Relaxed structures from a DFT study of Cu on In's site in InP (F-43m)

They can include metastable forms and reference structures, such as a clean host or a free molecule. Learned potentials proposed many of the starting structures, and made any amorphous part.

A periodic cell (CuIn127P128, net moment 2 μB), relaxed in DD-r2SCAN (10.3% exact exchange):
256
Lattice="-11.784 11.784 11.784 11.784 -11.784 11.784 11.784 11.784 -11.784" pbc="T T T"
P 13.097 10.43 -10.43
In 11.782 8.885 -8.885
P 7.361 7.363 -7.362
P 13.244 7.391 -7.39
P 10.303 10.307 -7.364
P 7.383 13.246 -7.385
In 5.89 5.891 -5.891
In 11.781 5.907 -5.907
In 8.836 8.837 -5.893
In 5.902 11.782 -5.903
In 11.778 11.779 -5.899
In 8.842 14.723 -5.904
P 7.367 4.419 -4.419
P 13.255 4.428 -4.428
P 4.418 7.365 -4.418
P 10.311 7.366 -4.418
P 7.364 10.311 -4.417
P 4.425 13.256 -4.425
In 11.783 2.952 -2.951
In 5.89 2.948 -2.948
In 17.682 2.942 -2.942
In 2.948 5.888 -2.947
In 8.838 5.892 -2.946
In 14.73 5.893 -2.949
In 5.891 8.837 -2.945
In 11.785 8.839 -2.946
In 2.95 11.784 -2.95
In 8.837 11.785 -2.946
In 5.892 14.732 -2.948
In 2.942 17.685 -2.941
P 7.364 1.473 -1.473
P 13.255 1.476 -1.476
P 19.154 1.466 -1.466
P 4.413 4.412 -1.473
P 10.311 4.419 -1.472
P 16.204 4.417 -1.474
P 1.472 7.362 -1.472
P 7.362 7.362 -1.471
P 13.258 7.364 -1.472
P 4.418 10.311 -1.472
P 10.31 10.311 -1.472
P 1.475 13.256 -1.475
P 7.363 13.259 -1.472
P 4.416 16.207 -1.473
P 1.466 19.159 -1.466
P 1.377 1.364 -1.362
In 5.886 0.001 -0.001
In 11.783 0.001 -0.001
In 17.679 -0.006 0.006
In 2.913 2.91 -0.046
In 8.837 2.946 0
In 14.728 2.946 0.002
In 20.684 2.881 0.005
In 0.001 5.883 0
In 5.886 5.885 -0.001
In 11.783 5.892 0.001
In 2.945 8.836 0.001
In 8.836 8.837 0
In 0 11.783 -0.001
In 5.891 11.783 0.001
In 2.945 14.73 0.002
In -0.006 17.683 0.005
P 22.205 1.306 1.358
P 7.364 -1.472 1.472
P 13.254 -1.474 1.474
P 19.143 -1.48 1.48
P 4.405 1.475 1.46
P 10.312 1.477 1.478
P 16.201 1.473 1.473
P 1.474 4.4 1.459
P 7.364 4.419 1.476
P 13.256 4.421 1.477
P 19.184 4.381 1.462
P -1.472 7.362 1.471
P 4.418 7.362 1.476
P 10.31 7.365 1.475
P 1.476 10.312 1.477
P 7.364 10.31 1.475
P -1.474 13.256 1.473
P 4.42 13.257 1.476
P 1.472 16.204 1.472
In 5.88 -2.939 2.94
In 11.784 -2.949 2.95
In 17.673 -2.948 2.948
In 2.884 -0.002 2.878
In 8.837 0 2.946
In 14.728 0.001 2.947
In 20.658 0.002 2.905
In -0.005 2.879 2.877
In 5.882 2.942 2.938
In 17.686 2.94 2.942
In -2.94 5.878 2.939
In 2.94 5.879 2.937
In -0.001 8.836 2.945
In 11.783 8.839 2.948
In -2.948 11.784 2.948
In 8.838 11.784 2.948
In 0.001 14.73 2.945
In 5.891 14.733 2.95
In -2.948 17.677 2.947
In 2.938 17.689 2.941
In 11.782 2.954 2.955
In 8.837 5.894 2.951
In 14.732 5.893 2.95
In 5.892 8.837 2.95
In 2.953 11.783 2.954
P 7.356 -4.415 4.415
P 13.254 -4.424 4.425
P 4.382 -1.461 4.381
P 10.309 -1.475 4.421
P 16.199 -1.473 4.42
P 1.466 1.466 4.41
P 7.361 1.475 4.416
P 13.255 1.475 4.422
P -1.462 4.379 4.38
P 4.418 4.417 4.418
P 10.313 4.434 4.435
P 16.208 4.416 4.416
P -4.415 7.356 4.414
P 1.474 7.359 4.414
P 7.369 7.37 4.428
P 13.258 7.37 4.426
P -1.474 10.309 4.419
P 4.432 10.313 4.434
P 10.312 10.313 4.422
P -4.422 13.256 4.422
P 1.474 13.256 4.42
P 7.369 13.259 4.425
P -1.473 16.202 4.418
P 4.414 16.211 4.415
In 5.891 -5.891 5.892
In 11.785 -5.902 5.903
In 2.938 -2.941 5.879
In 8.834 -2.948 5.892
In 14.728 -2.947 5.894
In 5.87 0.001 5.87
In 11.783 -0.001 5.894
In 2.942 2.942 5.883
In 8.835 2.949 5.893
In 14.731 2.948 5.893
In -5.892 5.891 5.892
In 0 5.868 5.868
In 5.892 5.893 5.893
In 11.784 5.916 5.916
In -2.947 8.834 5.891
In 2.947 8.834 5.892
In 8.844 8.845 5.906
In -5.899 11.785 5.899
In -0.001 11.783 5.892
In 5.913 11.785 5.915
In -2.946 14.73 5.892
In 2.946 14.733 5.891
P 7.366 -7.367 7.367
P 13.256 -7.378 7.378
P 4.414 -4.415 7.357
P 10.308 -4.423 7.368
P 1.472 -1.472 7.364
P 7.35 -1.471 7.351
P 13.255 -1.473 7.367
P -1.473 1.472 7.364
P 4.416 1.473 7.362
P 10.308 1.473 7.364
P -4.416 4.415 7.358
P 1.473 4.415 7.361
P 7.368 4.426 7.369
P 13.257 4.423 7.369
P -1.471 7.349 7.35
P -7.366 7.367 7.367
P 4.424 7.368 7.368
P 10.322 7.404 7.405
P -4.42 10.308 7.366
P 1.472 10.308 7.363
P 7.4 10.322 7.403
P -7.372 13.257 7.373
P -1.473 13.256 7.365
P 4.42 13.258 7.368
In 8.846 -5.906 8.845
In 5.891 -2.95 8.835
In 11.783 -2.948 8.84
In 2.945 -0.001 8.838
In 8.829 -0.001 8.831
In -0.002 2.945 8.838
In 5.892 2.948 8.837
In 11.782 2.946 8.84
In -2.949 5.891 8.835
In 2.947 5.892 8.836
In 8.841 5.905 8.845
In -5.902 8.846 8.843
In -0.002 8.829 8.83
In 5.901 8.842 8.845
In -2.947 11.784 8.839
In 2.944 11.783 8.838
In 11.83 -8.881 8.882
In 11.778 8.907 8.906
In -8.871 11.83 8.876
In 8.9 11.778 8.904
P 10.324 -7.385 10.312
P 7.369 -4.425 10.309
P 4.42 -1.476 10.311
P 10.306 -1.472 10.308
P 1.475 1.475 10.312
P 7.363 1.472 10.309
P -1.476 4.42 10.311
P 4.425 4.425 10.312
P 10.311 4.42 10.312
P -4.423 7.369 10.309
P 1.471 7.362 10.309
P 7.382 7.385 10.322
P -7.379 10.325 10.309
P -1.472 10.306 10.307
P 4.417 10.311 10.311
P 10.42 10.425 10.479
Cu 11.813 -11.745 11.743
In 5.913 -5.914 11.783
In 2.953 -2.954 11.786
In 8.838 -2.948 11.785
In 0 0.001 11.785
In 5.891 -0.001 11.785
In 2.949 2.95 11.785
In 8.837 2.946 11.783
In -2.955 2.953 11.786
In -5.914 5.914 11.783
In -0.001 5.891 11.785
In 5.902 5.903 11.786
In -2.947 8.838 11.785
In 2.944 8.838 11.783
In -8.9 8.906 11.786
In 8.873 8.878 11.782
P -7.402 7.403 13.245
P 4.432 -4.434 13.256
P 1.476 -1.477 13.257
P 7.364 -1.475 13.258
P -1.478 1.476 13.257
P 4.418 1.472 13.258
P -4.434 4.433 13.256
P 1.471 4.418 13.258
P 7.364 4.418 13.257
P -1.475 7.363 13.259
P 4.415 7.364 13.257
P 10.303 7.364 13.261
In 5.892 -2.95 14.732
In 2.945 0 14.733
In -0.001 2.944 14.733
In 5.891 2.946 14.731
In -2.95 5.892 14.732
In 2.944 5.891 14.731
P 4.417 -1.475 16.206
P 1.472 1.472 16.206
P -1.476 4.416 16.207
P 4.418 4.418 16.203
In 2.94 -2.937 17.69
In 0.001 0.001 17.685
In -2.938 2.939 17.69
In 2.948 2.947 17.68
P 1.474 -1.458 19.169
P -1.46 1.472 19.17

A periodic cell (CuIn127P128, charge -1, net moment 1 μB), relaxed in DD-r2SCAN (10.3% exact exchange):
256
Lattice="-11.784 11.784 11.784 11.784 -11.784 11.784 11.784 11.784 -11.784" pbc="T T T"
In 8.853 11.822 -8.854
In 11.785 8.853 -8.844
P 7.369 7.368 -7.369
P 13.254 7.371 -7.371
P 10.31 10.329 -7.374
P 7.363 13.264 -7.364
In 5.893 5.893 -5.894
In 17.673 5.892 -5.894
In 8.841 8.849 -5.9
In 5.893 11.786 -5.894
P 4.421 7.36 -4.421
P 10.312 7.369 -4.427
P 7.364 10.311 -4.419
P 4.412 13.244 -4.412
P 7.359 16.2 -4.414
In 8.839 5.894 -2.951
In 14.728 5.89 -2.951
In 11.785 8.846 -2.955
In 17.68 2.949 -2.947
In 5.888 2.955 -2.942
In 2.924 5.921 -2.924
In 5.886 8.835 -2.947
In 2.941 11.756 -2.941
In 8.837 11.785 -2.948
In 5.886 14.723 -2.944
In 2.942 17.677 -2.942
P 1.465 1.524 -1.465
P 7.365 1.477 -1.474
P 13.255 1.473 -1.474
P 19.177 1.516 -1.461
P 4.42 4.428 -1.48
P 10.313 4.418 -1.478
P 16.199 4.421 -1.475
P 7.368 7.364 -1.475
P 13.254 7.367 -1.478
P 4.39 10.268 -1.461
P 10.311 10.311 -1.474
P 1.469 13.237 -1.469
P 7.351 13.242 -1.469
P 4.412 16.198 -1.47
P 1.47 19.155 -1.471
P 1.377 7.186 -1.377
In -0.001 0.042 0
In 5.87 0.029 0.004
In 11.783 0 0
In 17.697 0.029 -0.004
In 8.838 2.949 0.001
In 14.729 2.95 -0.001
In 2.886 3.047 0.031
Cu 0 5.892 0.001
In 5.886 5.892 0
In 11.783 5.892 0
In 2.886 8.737 -0.031
In 8.838 8.835 -0.001
In 14.729 8.835 0.001
In -0.001 11.743 0
In 5.87 11.756 -0.004
In 2.939 14.716 -0.001
In 8.828 14.723 -0.001
In -0.001 17.676 0
In 5.884 17.676 0
P 1.378 4.598 1.378
P -1.378 7.187 1.378
P 1.468 -1.452 1.469
P 7.352 -1.458 1.469
P 13.258 -1.473 1.472
P 19.158 -1.455 1.473
P -1.466 1.524 1.465
P 4.39 1.516 1.461
P 10.311 1.474 1.475
P 16.201 1.478 1.474
P 7.368 4.421 1.476
P 13.254 4.418 1.479
P 4.42 7.357 1.48
P 10.313 7.367 1.479
P 16.199 7.364 1.475
P 1.465 10.26 1.466
P 7.366 10.307 1.474
P -1.47 13.237 1.469
P 4.409 13.24 1.473
P 1.47 16.198 1.471
P 7.356 16.2 1.472
P -1.472 19.155 1.471
In 5.886 -2.938 2.944
In 17.684 -2.935 2.943
In 2.941 0.029 2.942
In 8.837 0 2.948
In 14.731 0.001 2.947
In 5.887 2.949 2.948
In 0.031 3.047 2.886
In 17.679 2.955 2.942
In -2.925 5.921 2.925
In 2.925 5.864 2.925
In -0.032 8.738 2.887
In 5.888 8.83 2.943
In 2.93 11.747 2.93
In -2.942 11.756 2.942
In 8.836 11.784 2.947
In -0.002 14.716 2.94
In 5.883 14.72 2.942
In -2.943 17.677 2.943
In 2.942 17.676 2.942
In 11.785 2.939 2.956
In 8.839 5.89 2.952
In 14.728 5.894 2.951
In 11.782 8.845 2.956
P 7.358 -4.416 4.414
P 4.412 -1.46 4.412
P 10.309 -1.477 4.418
P 16.203 -1.473 4.419
P 1.461 1.516 4.391
P 7.364 1.474 4.42
P 13.253 1.458 4.432
P -1.48 4.428 4.42
P 4.421 4.424 4.422
P 10.312 4.416 4.427
P 16.197 4.416 4.425
P -4.422 7.36 4.422
P 1.48 7.357 4.42
P 7.37 7.368 4.425
P 13.255 7.369 4.427
P -1.462 10.268 4.391
P 4.42 10.305 4.42
P 10.314 10.326 4.432
P -4.413 13.244 4.412
P 1.472 13.24 4.41
P 7.364 13.258 4.419
P -1.471 16.198 4.413
P 4.414 16.2 4.415
In 11.783 -5.892 5.897
In 8.841 -2.954 5.896
In 2.943 -2.938 5.887
In 14.731 -2.949 5.897
In 0.003 0.029 5.871
In 5.893 -0.001 5.894
In 11.787 -0.028 5.914
In 2.947 2.949 5.887
In 8.841 2.936 5.901
In 14.728 2.939 5.898
In -2.943 2.955 5.888
In -5.895 5.893 5.894
In 0 5.892 5.887
In 5.894 5.892 5.895
In 11.784 5.892 5.9
In -2.948 8.835 5.887
In 2.942 8.83 5.889
In 8.839 8.846 5.898
In -5.894 11.786 5.894
In -0.004 11.756 5.871
In 5.89 11.783 5.89
In -2.945 14.723 5.887
In 2.942 14.72 5.884
In -0.001 17.676 5.885
P 7.362 -7.36 7.363
P 13.263 -7.356 7.364
P 4.413 -4.415 7.359
P 10.303 -4.427 7.364
P 1.468 -1.458 7.352
P 7.363 -1.479 7.364
P 13.244 -1.516 7.394
P -1.475 1.478 7.366
P 4.419 1.474 7.365
P 10.31 1.456 7.375
P 1.475 4.421 7.368
P 7.369 4.417 7.37
P 13.254 4.414 7.372
P -7.37 7.368 7.37
P -1.476 7.364 7.368
P 4.424 7.369 7.371
P 10.313 7.371 7.372
P -4.42 10.311 7.365
P 1.474 10.307 7.366
P 7.371 10.325 7.372
P -1.47 13.242 7.352
P -7.365 13.264 7.364
P 4.419 13.258 7.365
P -4.414 16.2 7.359
P 1.471 16.199 7.357
In 5.895 -2.954 8.842
In 2.947 0 8.838
In 0.001 2.95 8.839
In 5.9 2.936 8.842
In 11.785 2.932 8.844
In -2.952 5.894 8.839
In 2.951 5.89 8.839
In 8.841 5.892 8.842
In -5.901 8.849 8.842
In -0.002 8.835 8.839
In 5.897 8.846 8.84
In 11.782 8.853 8.844
In -2.948 11.785 8.838
In 2.946 11.784 8.837
In 8.842 11.813 8.843
In -0.002 14.723 8.829
In 11.752 -8.737 8.898
In 8.859 -5.92 8.859
In 11.814 -3.046 8.898
In 8.853 -0.037 8.854
In -8.854 11.821 8.854
P 7.363 -4.427 10.304
P 4.417 -1.477 10.31
P 10.318 -1.523 10.319
P 1.474 1.474 10.312
P 7.374 1.456 10.311
P -1.479 4.418 10.314
P 4.427 4.416 10.313
P 10.313 4.414 10.314
P -4.428 7.369 10.313
P 1.478 7.367 10.314
P 7.371 7.371 10.314
P -7.375 10.329 10.311
P -1.475 10.311 10.312
P 4.431 10.326 10.315
P 10.314 10.332 10.315
P 10.406 -7.185 10.406
In 8.897 -8.737 11.753
In 5.896 -5.892 11.784
In 8.897 -3.046 11.815
In -0.001 0 11.784
In 5.913 -0.028 11.788
In 2.955 2.939 11.786
In 8.844 2.932 11.786
In -0.001 5.892 11.784
In 5.899 5.893 11.784
In -2.956 8.845 11.786
In 2.955 8.846 11.783
In -8.845 8.853 11.786
In 8.844 8.853 11.783
P 7.393 -1.515 13.245
P 7.363 -7.356 13.264
P 1.471 -1.473 13.259
P -1.475 1.474 13.256
P 4.431 1.459 13.253
P 1.478 4.418 13.255
P 7.371 4.414 13.255
P -7.372 7.371 13.255
P -1.479 7.367 13.255
P 4.426 7.369 13.256
In 5.897 -2.949 14.732
In 2.946 0.001 14.732
In -0.002 2.949 14.73
In 5.897 2.939 14.728
In -2.952 5.89 14.729
In 2.951 5.894 14.729
In 0 8.835 14.73
P 4.419 -1.473 16.204
P 1.474 1.478 16.202
P -1.476 4.421 16.2
P 4.424 4.416 16.198
P 1.475 7.364 16.2
In 2.942 -2.935 17.685
In -0.004 0.029 17.698
In -2.948 2.949 17.681
In 2.942 2.955 17.68
P 1.472 -1.455 19.159
P -1.462 1.516 19.178

A periodic cell (CuIn127P128, charge -2), relaxed in DD-r2SCAN (10.3% exact exchange):
256
Lattice="-11.784 11.784 11.784 11.784 -11.784 11.784 11.784 11.784 -11.784" pbc="T T T"
In 11.792 8.84 -8.84
In 8.837 11.784 -8.838
P 7.362 7.365 -7.364
P 13.262 7.368 -7.363
P 10.312 10.311 -7.364
P 7.362 13.258 -7.364
In 5.891 5.889 -5.886
In 11.789 5.895 -5.891
In 8.839 8.836 -5.889
P 7.363 4.416 -4.413
P 13.255 4.418 -4.416
P 10.309 7.361 -4.414
P 7.362 10.311 -4.419
In 14.734 5.897 -2.95
In 5.907 2.93 -2.922
In 11.784 2.947 -2.93
In 17.675 2.952 -2.949
In 2.95 5.888 -2.941
In 8.843 5.877 -2.931
In 5.891 8.833 -2.943
In 11.789 8.838 -2.949
In 8.837 11.784 -2.946
In 5.886 14.73 -2.949
P 1.478 1.475 -1.469
P 13.239 1.463 -1.455
P 19.146 1.474 -1.473
P 4.421 4.416 -1.47
P 10.3 4.402 -1.455
P 16.2 4.418 -1.472
P 7.363 7.36 -1.469
P 13.255 7.363 -1.472
P 4.414 10.313 -1.477
P 10.311 10.309 -1.473
P 7.364 13.259 -1.473
P 4.419 16.206 -1.472
P 1.475 19.15 -1.472
P 7.368 1.47 -1.448
In 0.008 -0.002 0.003
In 17.667 0.003 0.003
In 2.969 2.93 0.016
In 14.713 2.947 0
In 0.005 5.889 0
In 5.907 5.869 0.016
In 11.784 5.876 0
In 2.948 8.833 0
In 8.84 8.83 0.003
In 5.889 11.783 -0.002
In 2.942 14.731 -0.005
In 5.964 -0.054 0.073
In 11.711 0.054 0.073
In 8.891 2.874 0.073
P 1.481 -1.471 1.475
P 13.231 -1.469 1.477
P 19.146 -1.473 1.473
P -1.472 1.474 1.473
P 4.443 1.47 1.477
P 16.193 1.472 1.475
P 1.478 4.416 1.472
P 7.368 4.394 1.477
P 13.239 4.402 1.484
P -1.473 7.365 1.472
P 4.422 7.36 1.472
P 10.309 7.356 1.475
P 16.198 7.361 1.475
P 1.472 10.311 1.472
P 7.364 10.309 1.473
P -1.473 13.258 1.472
P 4.418 13.259 1.473
P 1.477 16.208 1.475
P -1.472 19.149 1.473
P 7.497 -1.34 1.606
P 10.178 1.341 1.606
In 5.963 -2.874 2.892
In 17.667 -2.944 2.949
In 2.975 0 2.946
Cu 8.837 0 2.946
In 14.699 0 2.946
In 0.008 2.944 2.949
In 11.711 2.874 2.893
In 17.667 2.944 2.944
In -2.947 5.892 2.946
In 8.837 5.862 2.946
In 14.715 5.877 2.94
In 0.001 8.836 2.948
In 5.893 8.83 2.949
In 11.781 8.83 2.944
In -2.947 11.784 2.946
In 2.945 11.784 2.946
In 8.837 11.784 2.946
In 0.001 14.732 2.945
In 5.893 14.739 2.944
In -2.947 17.676 2.946
In 2.96 17.691 2.94
In 11.711 -2.874 3
In 5.964 2.874 3
In 2.96 5.877 2.953
P 10.178 -1.34 4.287
P 7.497 1.341 4.287
P 7.368 -4.394 4.416
P 13.239 -4.401 4.409
P 4.443 -1.469 4.416
P 16.193 -1.471 4.418
P 1.481 1.472 4.418
P 13.231 1.47 4.416
P -1.472 4.419 4.42
P 4.436 4.401 4.409
P 10.307 4.394 4.416
P 16.197 4.416 4.421
P -4.42 7.365 4.421
P 1.477 7.361 4.418
P 7.366 7.356 4.418
P 13.253 7.36 4.421
P -1.473 10.311 4.421
P 4.418 10.309 4.42
P 10.311 10.309 4.42
P -4.42 13.258 4.421
P 1.472 13.258 4.421
P 7.364 13.259 4.42
P -1.473 16.203 4.421
P 4.422 16.209 4.421
In 8.891 -2.874 5.82
In 11.711 -0.054 5.82
In 5.964 0.054 5.82
In 8.783 2.874 5.82
In 5.907 -5.868 5.876
In 11.784 -5.876 5.893
In 2.969 -2.93 5.876
In 14.713 -2.946 5.893
In 0.008 0.003 5.89
In 17.667 -0.002 5.89
In -2.948 2.948 5.895
In 2.961 2.947 5.893
In 14.706 2.93 5.876
In 0 5.895 5.898
In 5.891 5.876 5.893
In 11.767 5.869 5.876
In 17.67 5.889 5.893
In -2.949 8.84 5.901
In 2.942 8.838 5.898
In 8.835 8.83 5.89
In 14.726 8.833 5.893
In -5.891 11.782 5.901
In -0.003 11.787 5.901
In 5.889 11.786 5.895
In -2.944 14.728 5.901
In 2.948 14.736 5.893
P 10.3 -4.401 7.348
P 7.368 -1.469 7.34
P 13.239 -1.463 7.348
P 4.436 1.463 7.348
P 10.307 1.47 7.34
P 7.374 4.401 7.348
P 7.363 -7.359 7.362
P 13.255 -7.362 7.364
P 4.421 -4.416 7.362
P 16.2 -4.418 7.365
P 1.478 -1.474 7.362
P -1.472 1.474 7.365
P 16.197 1.475 7.362
P -4.418 4.424 7.37
P 1.475 4.418 7.364
P 13.253 4.416 7.362
P -7.365 7.366 7.368
P -1.472 7.368 7.371
P 4.419 7.363 7.364
P 10.312 7.36 7.362
P -4.418 10.313 7.374
P 1.469 10.31 7.371
P 7.364 10.309 7.366
P -7.362 13.259 7.371
P -1.475 13.256 7.374
P 4.414 13.256 7.37
In 11.789 -8.838 8.841
In 8.843 -5.877 8.824
In 5.907 -2.93 8.815
In 11.784 -2.946 8.823
In 2.96 0.006 8.824
In 8.837 0 8.808
In 14.714 -0.006 8.824
In 5.891 2.947 8.823
In 11.767 2.93 8.815
In 0 2.952 8.841
In 2.941 5.897 8.843
In 8.831 5.877 8.824
In 14.725 5.888 8.834
In 5.886 8.838 8.841
In 11.784 8.833 8.835
In 8.837 11.784 8.838
In -2.953 5.907 8.853
In -5.893 8.838 8.854
In -0.017 8.854 8.862
In -8.824 11.778 8.853
In -2.947 11.784 8.869
In 2.931 11.79 8.853
P 10.309 -7.36 10.307
P 7.363 -4.416 10.306
P 13.255 -4.418 10.309
P 4.422 -1.474 10.306
P 10.309 -1.471 10.303
P 1.477 1.471 10.307
P 7.366 1.472 10.303
P 13.253 1.475 10.306
P -1.472 4.425 10.315
P 4.419 4.418 10.309
P 10.312 4.416 10.306
P -4.41 7.383 10.329
P 1.469 7.368 10.314
P 7.366 7.361 10.307
P -7.348 10.321 10.329
P -1.477 10.315 10.336
P 4.413 10.31 10.315
P 10.312 10.311 10.311
In 8.839 -8.836 11.782
In 5.891 -5.889 11.779
In 2.948 -2.946 11.779
In 8.84 -2.944 11.776
In 0.001 0.002 11.782
In 5.893 0.003 11.776
In 11.781 -0.002 11.776
In 8.835 2.944 11.776
In -2.949 2.955 11.787
In 2.942 2.952 11.784
In -5.893 5.908 11.784
In -0.017 5.916 11.8
In 5.886 5.895 11.784
In 11.784 5.889 11.779
In -8.823 8.838 11.784
In 8.836 8.836 11.782
In 2.922 8.854 11.8
In -3.001 8.91 11.857
P 7.362 -7.365 13.257
P 1.472 -1.475 13.257
P 7.364 -1.473 13.256
P -1.473 1.475 13.257
P 4.418 1.474 13.256
P -4.418 4.428 13.259
P 1.469 4.425 13.256
P 7.364 4.419 13.256
P -7.348 7.383 13.268
P -1.477 7.39 13.261
P 4.413 7.368 13.256
In 5.889 -2.948 14.729
In 2.945 0 14.73
In 5.889 2.948 14.732
In -0.003 2.955 14.733
In -2.947 5.922 14.73
In 2.931 5.907 14.736
P 4.418 -1.473 16.205
P 1.472 1.475 16.204
P -1.475 4.428 16.202
P 4.414 4.424 16.202
In 0.001 -0.001 17.679
In 2.948 2.947 17.682
In -2.944 2.955 17.674
P -1.473 1.475 19.15
P 1.477 -1.471 19.154
